Relaxed structures: Fm-3m HfN(100) on Fm-3m HfO2(111)

8 cells of HfN(100) on 7 of HfO2(111), with [01-1] along [1-21]; the film is strained by −2.4% and −3.4% in the plane and +1.1% along its normal. The learned potential PET-MAD placed the film on the substrate, for up to three pairs of terminations. DFT then relaxed up to 6 Å on each side of the interface, with the rest of the substrate held and the rest of the film rigid, and the same atoms of each slab alone.

The strained slab of Fm-3m HfN(100) alone (48 Hf and 48 N atoms), relaxed in r2SCAN+rVV10:
96
Lattice="0 6.1702 0 -12.4683 -3.0851 0 0 0 25.6" pbc="T T F"
N -10.015 -0.377 7.003
N -6.898 -0.377 7.003
N -3.78 -0.377 7.003
N -10.015 2.708 7.003
N -6.898 2.708 7.003
N -3.78 2.708 7.003
N -0.663 2.708 7.003
N -0.663 5.793 7.003
Hf -11.573 -1.919 7.199
Hf -8.456 -1.919 7.199
Hf -11.573 1.166 7.199
Hf -8.456 1.166 7.199
Hf -5.339 1.166 7.199
Hf -2.222 1.166 7.199
Hf -5.339 4.251 7.199
Hf -2.222 4.251 7.199
N -11.573 -1.919 9.343
N -8.456 -1.919 9.342
N -11.573 1.166 9.343
N -8.456 1.166 9.342
N -5.339 1.166 9.342
N -2.222 1.166 9.343
N -5.339 4.251 9.342
N -2.222 4.251 9.343
Hf -10.015 -0.377 9.401
Hf -6.898 -0.377 9.401
Hf -3.781 -0.377 9.401
Hf -10.015 2.708 9.401
Hf -6.898 2.708 9.401
Hf -3.781 2.708 9.401
Hf -0.664 2.708 9.401
Hf -0.664 5.794 9.401
Hf -11.573 -1.919 11.607
Hf -8.456 -1.919 11.607
Hf -11.573 1.166 11.607
Hf -8.456 1.166 11.607
Hf -5.339 1.166 11.607
Hf -2.222 1.166 11.607
Hf -5.339 4.251 11.607
Hf -2.222 4.251 11.607
N -10.015 -0.376 11.697
N -6.898 -0.377 11.697
N -3.781 -0.376 11.697
N -10.015 2.709 11.697
N -6.898 2.709 11.697
N -3.781 2.709 11.697
N -0.663 2.709 11.697
N -0.664 5.794 11.697
N -11.573 -1.919 13.935
N -8.456 -1.919 13.935
Hf -10.015 -0.376 13.935
Hf -6.898 -0.376 13.935
Hf -3.781 -0.376 13.935
N -11.573 1.166 13.935
N -8.456 1.166 13.935
N -5.339 1.166 13.935
N -2.222 1.166 13.935
Hf -10.015 2.709 13.935
Hf -6.898 2.709 13.935
Hf -3.781 2.709 13.935
Hf -0.663 2.709 13.935
N -5.339 4.251 13.935
N -2.222 4.251 13.935
Hf -0.663 5.794 13.935
Hf -11.572 -1.92 16.21
Hf -8.455 -1.92 16.21
N -10.012 -0.377 16.216
N -6.895 -0.377 16.216
N -3.778 -0.377 16.216
Hf -11.572 1.165 16.21
Hf -8.455 1.165 16.21
Hf -5.338 1.165 16.21
Hf -2.221 1.165 16.21
N -10.012 2.708 16.216
N -6.895 2.708 16.216
N -3.778 2.708 16.216
N -0.661 2.708 16.216
Hf -2.221 4.25 16.21
Hf -5.338 4.25 16.21
N -0.661 5.793 16.216
Hf -10.01 -0.376 18.387
Hf -6.893 -0.377 18.387
Hf -3.776 -0.376 18.387
Hf -10.01 2.709 18.387
Hf -6.893 2.709 18.387
Hf -3.776 2.709 18.387
Hf -0.659 2.709 18.387
Hf -0.659 5.794 18.387
N -11.568 -1.919 18.621
N -8.45 -1.919 18.621
N -11.568 1.166 18.621
N -8.45 1.166 18.621
N -5.333 1.166 18.621
N -2.216 1.166 18.621
N -5.333 4.251 18.621
N -2.216 4.251 18.621
